Relaxed structures: amorphous Ge59Bi30Ti11 oxide

A learned potential made each cell by melting and quenching, and DFT then relaxed it at 0 K.

A cell of the glass, with its volume free (Bi10Ge20O63Ti4), relaxed in r2SCAN+rVV10:
97
Lattice="11.2355 0 0 0 11.2355 0 0 0 11.2355" pbc="T T T"
Ge 0.883 9.772 0.012
Ge 7.505 1.275 0.198
O 7.489 7.732 0.364
Bi 4.272 4.199 0.493
O 1.927 8.485 0.75
O 3.22 6.057 0.987
O 4.867 8.619 1.006
O 10.77 10.071 1.019
Ti 0.317 4.021 1.063
O 0.888 2.026 1.416
O 8.898 5.786 1.592
O 8.14 1.346 1.825
O 0.58 5.503 1.929
O 3.253 10.861 1.881
O 10.053 3.278 2.153
O 5.623 1.332 2.281
Bi 3.55 8.773 2.67
Bi 10.513 1.231 2.758
Ti 8.847 4.53 2.795
O 7.19 3.722 2.949
Bi 10.589 7.149 2.956
Ge 4.346 0.392 3.06
Ge 7.062 1.988 3.199
O 8.901 8.309 3.838
O 4.758 10.105 3.819
O 3.573 1.593 4.126
O 9.809 5.489 4.064
O 8.642 1.626 4.189
O 0.232 2.235 4.348
O 6.229 7.835 4.625
O 7.221 10.51 4.727
O 6.293 1.75 4.869
Ge 7.686 8.819 4.928
O 0.534 7.276 4.953
O 3.342 7.758 5.016
O 2.544 4.047 5.143
O 4.984 5.511 5.399
Ge 8.21 0.51 5.487
Ge 4.655 1.777 5.502
Ge 4.94 7.246 5.587
Ti 1.052 3.055 5.667
O 1.591 9.946 5.723
Ge 1.738 8.215 5.774
O 9.609 10.73 5.914
O 8.555 4.165 6.146
Ge 3.784 4.546 6.232
Bi 9.859 5.898 6.293
O 4.247 0.358 6.434
O 0.118 4.368 6.56
O 8.133 8.531 6.645
O 4.614 3.064 6.694
O 1.579 1.854 6.903
O 7.91 1.325 7.031
O 4.95 7.583 7.334
Ge 8.296 3.018 7.377
O 6.273 9.934 7.415
O 2.04 7.834 7.498
Ti 9.539 9.751 7.472
O 10.696 8.402 7.616
Bi 1.651 11.042 7.613
O 3.161 5.366 7.673
Ge 5.041 11.035 7.883
Ge 3.463 7.044 8.148
O 9.766 2.837 8.425
O 7.027 3.645 8.403
Ge 6.968 8.531 8.354
O 10.501 11.179 8.412
O 10.416 5.964 8.556
O 7.493 6.892 8.664
O 3.639 10.452 8.744
O 5.586 1.117 8.946
Bi 0.602 4.322 9.047
O 8.393 9.572 8.981
Ge 11.044 7.554 9.228
Ge 10.23 1.394 9.338
Ge 5.796 2.828 9.326
O 4.451 3.866 9.618
O 0.731 9.07 9.653
O 0.623 1.922 9.792
O 3.644 7.356 9.848
O 5.827 8.754 9.755
O 1.141 6.449 9.985
Bi 8.334 5.943 10.503
O 9.832 7.655 10.54
O 9.088 1.019 10.6
O 10.574 4.321 10.806
O 6.635 2.711 10.932
O 1.876 11.16 10.853
Bi 4.342 10.847 10.965
O 5.813 5.849 11.111
Ge 2.39 7.016 11.086
Ge 5.76 7.599 11.115
O 3.635 1.709 11.195
Ge 1.86 1.781 11.188
O 1.985 3.71 11.192
Bi 8.663 9.518 11.204
O 6.694 10.997 11.213

A cell of the glass, with its volume free (Bi10Ge20O63Ti4), relaxed in r2SCAN+rVV10:
97
Lattice="11.3659 0 0 0 11.3659 0 0 0 11.3659" pbc="T T T"
O 4.404 3.286 0.049
Ge 10.234 3.014 0.405
Ge 2.771 3.679 0.426
O 2.483 5.411 0.411
O 2.022 8.415 0.368
O 8.165 9.377 0.804
O 6.585 4.321 1.041
O 6.667 6.94 1.074
Bi 8.903 7.356 1.229
O 5.59 0.848 1.26
O 0.04 2.133 1.363
O 9.263 4.06 1.42
Bi 5.856 9.209 1.59
Ge 2.272 8.655 2.097
O 2.531 3.195 2.164
Ge 7.762 3.623 2.19
Ge 6.086 5.702 2.248
O 4.346 5.324 2.406
O 7.714 1.937 2.541
O 3.958 8.315 2.458
Ge 0.827 2.875 2.723
O 0.165 4.492 2.772
O 1.974 7.018 2.776
O 10.708 7.039 2.793
O 1.461 9.914 2.893
Ge 6.115 1.206 2.993
O 5.13 2.636 3.349
O 7.346 4.913 3.339
O 8.315 7.884 3.297
O 5.5 10.933 3.437
Ge 0.702 5.979 3.528
O 5.79 7.057 3.557
Ti 3.837 3.749 3.85
Ti 3.749 6.68 3.778
O 0.848 1.816 4.071
Ge 9.898 7.569 4.336
O 2.273 5.346 4.386
Ge 7.07 7.561 4.696
O 6.832 0.963 4.798
O 4.693 5.077 4.824
Bi 0.453 10.535 4.765
O 10.248 9.148 4.949
O 11.326 6.545 5.075
O 3.052 2.826 5.182
O 3.562 7.791 5.17
O 6.966 9.265 5.16
Ge 5.982 10.728 5.247
O 8.65 6.824 5.435
O 0.24 3.864 5.715
Ti 1.346 2.468 5.846
O 4.292 10.532 5.837
O 9.43 1.184 5.948
O 6.247 7.041 6.266
Ge 3.332 9.15 6.251
O 1.62 9.447 6.276
Ge 7.681 1.254 6.437
O 0.657 0.906 6.574
Bi 1.321 5.513 6.638
O 7.241 2.96 6.685
Bi 5.549 5.098 6.773
O 6.658 11.239 6.932
Bi 9.043 4.045 7.211
O 3.576 5.881 7.243
Ge 10.387 0.772 7.435
Bi 8.21 7.831 7.578
O 10.357 10.381 7.639
O 1.802 3.417 7.678
O 3.829 8.695 7.919
O 7.907 5.704 7.99
O 8.623 1.105 8.21
O 11.15 4.94 8.428
Ge 3.877 7.025 8.548
O 10.261 7.418 8.573
O 11.01 1.92 8.707
Bi 0.114 9.197 8.948
Ti 0.734 3.267 9.144
O 5.405 6.491 9.109
O 8.559 3.519 9.262
Bi 5.516 10.341 9.295
O 2.316 6.912 9.384
O 7.56 8.851 9.464
Ge 8.162 1.752 9.809
Ge 10.414 5.888 9.776
O 4.463 0.715 9.998
Bi 6.983 4.963 10.13
O 7.456 0.015 10.269
O 6.609 2.484 10.318
O 10.202 9.919 10.44
O 8.835 6.056 10.543
Ge 8.467 9.928 10.525
O 1.853 2.865 10.558
O 10.971 4.167 10.657
O 0.047 6.832 10.91
O 9.332 1.674 11.121
Ge 1.792 6.817 11.055
O 5 9.355 11.074
Ge 5.22 1.733 11.163

A cell of the glass, with its volume free (Bi10Ge20O63Ti4), relaxed in r2SCAN+rVV10:
97
Lattice="11.3717 0 0 0 11.3717 0 0 0 11.3717" pbc="T T T"
O 2.571 8.079 0.112
Ge 10.488 10.881 0.221
Ge 5.008 0.385 0.338
O 8.022 2.137 0.323
O 4.055 10.303 0.294
O 5.342 7.283 0.531
O 9.147 7.387 0.624
O 10.207 3.992 0.796
Ti 2.19 9.94 0.854
Ge 3.97 3.253 1.052
O 1.129 5.717 1.052
Ti 0.582 3.991 1.24
O 7.71 4.91 1.212
O 2.161 0.349 1.281
Ge 8.645 3.422 1.322
Bi 3.174 6.459 1.476
O 2.352 3.075 1.744
O 6.561 9.65 1.743
O 5.789 0.875 1.853
Ge 8.534 6.326 1.936
O 10.169 10.966 1.911
Ge 5.977 8.005 1.973
O 0.176 2.186 2.341
O 4.924 3.891 2.332
O 1.718 9.369 2.477
Ge 1.804 1.47 2.553
O 7.241 7.166 2.799
O 8.704 2.648 2.903
O 4.492 8.097 2.925
Ge 6.273 10.929 2.901
O 9.652 5.799 3.124
Bi 10.074 1.005 3.427
O 0.772 4.46 3.47
O 2.334 6.85 3.568
O 3.192 1.82 3.687
O 1.116 0.34 3.871
O 4.805 10.677 3.859
O 7.676 11.147 3.919
Ti 1.183 9.926 4.147
Ti 4.951 3.612 4.221
Bi 0.222 6.373 4.233
O 10.8 9.257 4.214
Ge 3.54 7.862 4.405
Ge 4.237 0.774 4.644
O 6.271 4.586 4.72
O 5.578 1.908 4.751
O 2.646 9.227 5.022
Bi 8.261 3.74 5.166
Bi 1.375 3.559 5.309
O 3.591 4.146 5.332
Ge 7.72 0.076 5.704
O 4.459 7.146 5.662
O 8.439 1.639 5.798
O 10.528 3.932 5.937
Ge 10.369 9.464 5.924
O 1.371 5.545 5.994
O 3.576 0.412 6.224
O 0.553 10.26 6.204
O 8.879 10.245 6.285
O 6.262 10.803 6.408
O 10.423 7.821 6.548
Bi 3.56 5.789 7.025
O 8.268 4.032 7.442
O 7.899 6.843 7.402
Ge 4.898 11.351 7.372
Ge 10.013 4.027 7.632
O 5.452 4.462 7.617
O 5.483 1.534 7.924
Ge 9.544 7.072 7.867
Bi 1.507 10.563 8.118
O 10.427 5.601 8.357
O 10.82 2.744 8.521
O 4.215 10.259 8.48
O 10.824 11.167 8.469
Ge 5.012 3.059 8.574
O 1.525 8.552 8.628
O 5.026 6.835 8.664
O 3.257 3.233 8.8
Bi 6.841 5.708 8.875
O 8.415 1.316 8.975
Ge 10.174 1.231 9.178
O 2.123 5.802 9.328
O 9.846 8.015 9.338
O 6.224 3.147 9.877
O 7.144 8.122 9.946
Ge 2.437 4.245 10.034
Bi 4.977 8.532 9.979
Ge 7.244 1.715 10.2
Bi 0.844 7.351 10.216
O 6.256 0.272 10.469
Ge 8.69 8.434 10.643
O 10.615 1.112 10.886
O 1.129 3.486 10.851
O 9.047 10.11 10.927
O 3.759 4.568 11.235
O 0.585 9.927 11.22
O 4.185 1.896 11.346

A cell of the glass, with its volume free (Bi12Ge21O66Ti3), relaxed in r2SCAN+rVV10:
102
Lattice="11.3707 0 0 0 11.3707 0 0 0 11.3707" pbc="T T T"
O 3.068 1.435 0.164
O 5.968 1.642 0.298
O 11.357 1.281 0.419
Bi 2.861 10.464 0.356
Ti 7.622 2.279 0.512
O 9.383 3.187 0.51
Ge 6.498 6.069 0.494
O 6.616 4.273 0.781
O 2.548 6.202 0.792
O 3.983 3.932 1.043
Ti 0.775 7.329 1.014
O 10.275 7.439 1.104
O 8.47 0.805 1.251
O 1.414 8.842 1.423
O 4.636 9.62 1.361
O 7.986 6.332 1.523
O 5.284 6.788 1.55
O 7.993 9.295 1.483
Ti 10.237 1.068 1.92
Ge 3.117 1.786 1.879
Bi 9.961 4.904 1.895
Ge 5.505 3.483 2.025
Ge 8.814 7.866 1.975
O 2.458 0.204 2.319
Ge 4.733 8.213 2.436
O 7.157 2.691 2.534
O 2.022 3.011 2.508
O 0.642 6.168 2.595
Bi 6.754 10.634 2.557
O 4.669 2.023 2.654
O 10.918 11.156 2.755
O 10.776 2.7 2.851
Bi 2.719 5.629 2.897
O 3.307 7.656 3.247
O 5.259 4.652 3.366
O 5.984 8.813 3.532
O 9.097 7.596 3.704
Ge 0.883 2.631 3.796
O 8.927 4.483 3.851
Ge 7.97 3.063 4.103
Bi 1.507 10.583 4.11
O 8.847 1.572 4.396
O 7.974 10.319 4.409
O 3.754 10.717 4.559
O 1.105 4.125 4.749
O 1.286 1.334 4.87
Bi 10.588 6.565 4.985
Ge 5.309 4.277 5.084
O 0.023 8.475 5.238
O 6.698 3.253 5.329
Ge 8.867 0.096 5.404
Bi 7.53 8.244 5.467
O 10.558 11.044 5.545
O 3.848 3.454 5.663
O 5.33 5.9 5.771
Ge 4.44 9.901 5.886
O 3.722 8.292 5.989
Ge 2.286 4.153 6.088
O 2.488 5.893 6.28
O 6.119 9.839 6.411
O 9.056 6.477 6.453
Ge 4.014 6.731 6.625
Ge 10.918 9.543 6.61
O 1.376 10.224 6.56
O 9.106 9.097 6.744
O 8.282 0.374 7.013
O 1.43 3.509 7.426
Bi 0.196 1.602 7.46
O 3.974 10.628 7.48
O 8.557 2.921 7.609
O 6.81 7.526 7.893
O 11.332 8.164 7.932
Ge 2.299 10.652 7.985
O 10.817 10.734 8.122
O 4.303 6.723 8.345
Ge 7.992 1.432 8.428
O 6.537 4.796 8.381
Bi 8.949 7.426 8.435
O 1.919 0.912 8.479
O 6.385 0.747 8.734
Bi 6.009 9.969 8.741
Ge 8.104 4.126 8.835
Ge 5.942 6.349 8.995
Bi 0.653 4.975 9.248
O 11.161 2.849 9.293
O 9.367 5.211 9.263
O 2.081 9.497 9.322
O 8.173 9.663 9.36
Ge 0.53 8.662 9.517
Ge 9.649 10.555 9.459
O 9.21 0.871 9.66
O 2.65 4.391 9.815
O 7.595 2.79 9.938
Bi 4.628 1.711 9.975
O 4.435 11.008 10.144
O 7.083 6.845 10.363
O 0.813 7.193 10.42
O 10.761 9.625 10.494
O 5.02 5.713 10.579
Ge 10.929 2.78 11.026
Ge 3.479 5.087 11.151
O 0.269 4.378 11.367

A cell of the glass, with its volume free (Bi10Ge21O65Ti4), relaxed in r2SCAN+rVV10:
100
Lattice="11.3081 0 0 0 11.3081 0 0 0 11.3081" pbc="T T T"
O 4.079 5.269 0.031
Ti 2.443 6.036 0.027
O 5.728 7.897 0.036
Ge 10.135 1.258 0.456
O 1.946 3.769 0.465
Ge 5.724 4.986 0.45
Ti 7.113 0.015 0.624
O 10.849 10.993 0.855
O 5.818 3.335 0.972
Ge 9.543 4.06 1.584
O 9.378 5.933 1.611
O 1.781 6.239 1.693
Ge 6.169 8.288 1.746
O 6.035 10.033 1.715
O 9.827 2.273 1.834
O 6.202 5.978 1.806
O 6.749 1.122 2.015
O 10.772 8.658 2.092
O 8.631 10.765 2.139
Ge 1.434 3.616 2.178
O 7.826 7.921 2.152
O 1.406 1.876 2.336
O 11.166 4.378 2.366
Ge 7.881 6.139 2.539
O 8.123 4.191 2.729
Ge 10.155 10.166 2.773
Bi 6.316 2.825 3.114
Bi 11.227 6.892 3.258
O 5.331 7.916 3.339
Bi 3.239 6.173 3.421
O 2.416 4.181 3.498
O 0.24 10.866 3.592
Bi 7.002 10.816 3.722
O 5.192 0.948 4.084
Bi 0.645 1.46 4.251
O 7.987 1.458 4.264
O 7.538 6.332 4.297
O 1.772 7.376 4.275
O 9.243 9.804 4.394
Ti 5.864 7.242 4.993
O 2.446 0.626 5.087
O 5.084 5.373 5.138
O 10.315 7.398 5.344
Ge 4.202 1.012 5.512
O 6.644 8.783 5.671
O 7.177 3.694 5.776
Ge 9.912 9.025 5.81
O 4.278 2.744 5.925
Ti 8.225 1.879 5.967
O 9.729 3.24 6.013
Bi 8.692 5.366 6.046
O 4.201 7.634 5.983
Bi 2.47 9.775 6.046
Ge 5.45 4.01 6.213
O 4.324 10.786 6.381
O 11.285 9.983 6.471
O 6.881 6.636 6.842
O 9.449 0.631 6.871
O 6.878 1.226 6.876
O 2.722 5.457 7.3
Ge 7.207 8.431 7.341
O 8.887 8.948 7.258
O 0.459 1.671 7.462
Ge 10.603 2.971 7.519
Ge 3.7 6.915 7.5
Ge 11.063 0.01 7.678
O 0.033 4.563 7.692
O 5.466 4.444 7.91
O 1.771 10.927 7.909
O 2.555 8.154 8.06
O 8.162 4.996 8.331
O 4.295 1.27 8.368
Ge 1.572 4.86 8.481
O 6.293 9.519 8.455
Ge 6.476 5.841 8.581
O 9.38 2.635 8.728
O 4.944 6.864 8.737
Bi 7.91 0.489 8.758
Ge 3.081 0.215 8.982
O 2.123 3.313 9.108
O 7.465 7.413 9.105
O 10.245 10.909 9.186
O 7.033 2.539 9.388
Ge 8.273 3.772 9.65
O 3.733 10.051 9.689
O 1.336 5.905 9.849
Ge 2.54 8.775 9.755
Ge 6.617 8.69 10.045
Bi 5.021 2.384 10.071
O 0.963 9.319 10.072
O 6.685 5.066 10.275
O 2.581 1.066 10.516
O 11.219 2.092 10.635
Ge 1.582 2.497 10.577
O 5.934 0.528 10.675
Bi 10.351 9.369 10.819
O 7.77 9.772 10.781
O 8.575 0.961 11.028
O 3.019 7.708 11.023
O 9.15 3.991 11.129

A cell of the glass, with its volume free (Bi10Ge21O65Ti4), relaxed in r2SCAN+rVV10:
100
Lattice="11.0776 0 0 0 11.0776 0 0 0 11.0776" pbc="T T T"
O 8.828 0.472 0.227
O 2.454 10.461 0.196
O 5.943 10.312 0.339
O 0.955 7.241 0.433
O 3.926 5.375 0.567
Ge 5.317 0.867 0.678
O 6.646 5.724 0.939
O 10.181 9.295 0.904
O 9.343 6.439 1.064
Ge 5.071 6.631 1.083
Ti 8.31 2.576 1.18
O 6.665 1.767 1.298
Ge 10.615 7.659 1.372
Bi 0.859 2.979 1.494
O 3.539 7.837 1.491
Bi 8.262 9.901 1.481
Ge 2.641 11.016 1.843
O 4.138 0.857 1.945
O 9.904 2.117 2.049
O 1.399 1.072 2.35
O 8.391 4.002 2.487
O 5.423 7.128 2.766
Bi 7.702 6.077 2.879
O 2.517 9.686 2.97
O 10.49 7.595 3.111
O 11.031 4.105 3.207
Ge 3.92 8.401 3.177
O 5.085 9.678 3.526
O 2.836 4.15 3.565
Ge 9.624 3.086 3.713
O 7.952 2.138 4.126
O 7.387 10.719 4.146
Bi 1.406 5.59 4.255
O 5.01 2.574 4.362
O 9.808 10.107 4.364
O 3.226 7.482 4.497
O 10.278 1.541 4.566
O 6.869 4.806 4.599
Bi 0.936 10.994 4.636
Ge 6.58 3.071 4.848
Ge 8.792 0.502 4.875
Ti 10.063 8.284 4.925
Ti 3.382 3.213 5.005
O 8.803 6.924 5.023
Ge 5.994 10.057 4.958
O 0.789 8.338 5.197
O 2.68 1.45 5.43
O 9.499 3.904 5.415
O 1.272 3.868 5.619
O 6.419 8.606 5.843
O 2.798 9.907 5.819
O 5.277 0.077 6.116
Ge 2.388 8.149 6.084
O 3.967 4.382 6.245
O 2.166 6.321 6.444
Bi 7.971 5.495 6.47
Ti 3.555 0.349 6.627
O 8.37 0.667 6.561
O 6.804 3.006 6.592
Ge 10.892 3.979 6.562
O 0.328 0.13 6.716
O 9.772 8.82 6.735
O 10.519 5.659 7.027
Ge 3.863 5.924 7.12
O 3.958 7.843 7.126
O 5.677 6.179 7.237
Ge 5.814 7.999 7.383
Ge 7.994 2.036 7.61
O 3.936 1.963 7.768
O 1.379 8.449 7.772
Ge 0.997 10.154 7.905
O 8.824 3.625 8.017
O 0.315 3.19 8.092
O 7.529 7.521 8.064
Ge 8.959 8.542 8.204
O 2.626 10.827 8.236
O 5.665 9.312 8.629
O 6.788 1.502 8.799
O 9.417 1.502 8.821
O 3.305 5.74 8.825
Bi 0.551 6.318 8.755
Ge 5.228 2.228 8.911
O 8.466 10.005 9.033
Bi 1.838 1.852 9.212
O 9.888 7.509 9.303
O 5.33 3.914 9.438
Ge 9.974 3.22 9.454
O 0.156 10.485 9.464
Ge 9.605 0.04 9.775
O 10.348 4.933 9.917
Ge 3.844 4.624 10.081
O 4.492 1.43 10.326
O 2.499 3.546 10.331
Ge 6.18 8.974 10.26
Bi 8.325 5.981 10.361
O 0.037 2.266 10.558
O 5.088 7.619 10.61
O 8.545 3.394 10.714
Bi 2.603 8.42 10.722
O 7.649 8.386 11.026
